Relaxed point defects in LiMnPO4 (Pnma)

Each is one defect in a periodic cell, named by the atoms that it adds and removes. Nearby atoms may have rearranged, and its site needn't be the most stable one. Unless it was free, the lattice is the bulk crystal's, which may come from another functional.

One interstitial H atom (HLi8Mn8O32P8, net moment 1 μB), relaxed in r2SCAN+U with the lattice free:
57
Lattice="10.4163 6.1447 0.0086 -10.4125 0 4.7122 20.8328 -0.0003 0.0174" pbc="T T T"
Li 10.472 3.087 0.018
Li 20.888 6.132 0.027
Mn 17.913 4.591 0.148
Mn 28.33 4.628 0.157
P 6.165 1.537 0.444
P 16.621 1.537 0.461
O 4.736 1.537 1.024
O 15.188 1.537 1.042
O 6.886 0.302 1.058
O 17.347 0.312 1.083
O 6.886 2.773 1.058
O 17.346 2.763 1.083
O 14.648 4.607 1.12
O 25.064 4.612 1.128
O 9.463 4.502 1.219
O 19.88 4.718 1.228
O 1.666 0.309 1.316
O 12.137 0.306 1.344
O 12.138 2.768 1.344
O 22.499 2.765 1.334
O -0.494 1.538 1.433
O 9.986 1.538 1.375
P 0.956 1.537 1.961
P 11.409 1.537 1.96
Mn 12.707 4.622 2.242
Mn 23.123 4.598 2.25
Li 5.225 0.001 2.38
Li 5.225 3.074 2.379
Li 15.647 3.081 2.374
Li 5.23 6.139 2.365
Mn 8.148 1.537 2.488
Mn -2.253 1.537 2.661
P 9.458 4.542 2.746
P 19.874 4.678 2.754
O 19.009 3.512 3.289
O 0.456 4.558 3.343
O 8.593 5.707 3.281
O 8.813 3.297 3.421
O 10.873 4.661 3.352
O 19.23 5.922 3.43
O 1.033 1.538 3.484
O 11.436 1.537 3.486
O -4.219 1.538 3.626
O 6.222 1.537 3.647
O 3.538 3.379 3.684
O 13.955 3.382 3.697
O 5.693 4.603 3.723
O 16.109 4.617 3.732
O 3.539 5.837 3.689
O 13.954 5.84 3.693
H -1.668 1.538 4.147
P 4.265 4.608 4.307
P 14.682 4.611 4.316
Mn -7.477 1.538 4.587
Mn 2.975 1.537 4.605
Li 10.422 0.007 4.729
Li 10.423 3.068 4.729
